Computed properties of Li4BN2Cl (P4/mmm)

Li4BN2Cl was modelled from Ag4BN2Cl (P4/mmm; itself a randomly generated crystal) by replacing Ag by Cu, then replacing Cu by Li.

PBEsol: plane-wave DFT (VASP), gave the structure
HSEsol: hybrid DFT (VASP), at the PBEsol geometry
PET-MAD-S 1.6: machine-learned potential, relaxed for itself

Computing times, on virtual CPUs of a shared server
Method | k-points | One run
PBEsol (VASP) | 6×6×4 | not given
SCAN (GPAW) | 6×6×4 | 95 s on 8 CPUs
HSEsol (VASP) | 4×4×2 | not given
PET-MAD-S 1.6 | n/a | under 1 s on 1 CPU
One run is the wall time to compute the 8-atom cell from scratch, at fixed geometry with those k-points, plus any analysis of its bands, orbitals and charges, which differs between methods.

An atom moved by 0.9 Å as the cell relaxed, so its bonds may not be those that it was built with.

Band gap (eV): PBEsol gives 2.44, HSEsol gives 3.44
Formation energy (eV/atom): PBEsol gives −0.905, PET-MAD-S 1.6 gives −1.026
Volume per atom (Å³): PBEsol gives 17.11, PET-MAD-S 1.6 gives 17.26
Mean static permittivity: PBEsol gives 5.2
Bulk modulus (GPa): PBEsol gives 14
Harmonic-mean electron mass (m_e): PBEsol gives 0.934
Long-wavelength refractive index: PBEsol gives 1.58
Shear modulus (GPa): PBEsol gives 10

In PBEsol the gap is indirect; the valence edge is mainly N p. Local-orbital PBE in the program CP2K disagrees on the volume per atom, giving 18.93 Å³.

At 0 K, PBEsol finds no imaginary vibration at the zone centre, though PET-MAD-S 1.6 finds almost no stiffness against one strain.

The crystal is tetragonal (P4/mmm). Its primitive cell in fractional coordinates:
a, b, c = 4.186, 4.186, 7.812 Å; α, β, γ = 90°, 90°, 90°
B 0.5 0.5 0.5
N 0.5 0.5 0.3264
N 0.5 0.5 0.6736
Cl 0 0 0.5
Li 0 0.5 0.3172
Li 0.5 0 0.6828
Li 0 0.5 0.6828
Li 0.5 0 0.3172

Li has 2 Cl at 2.53 and 2 N at 2.09 Å.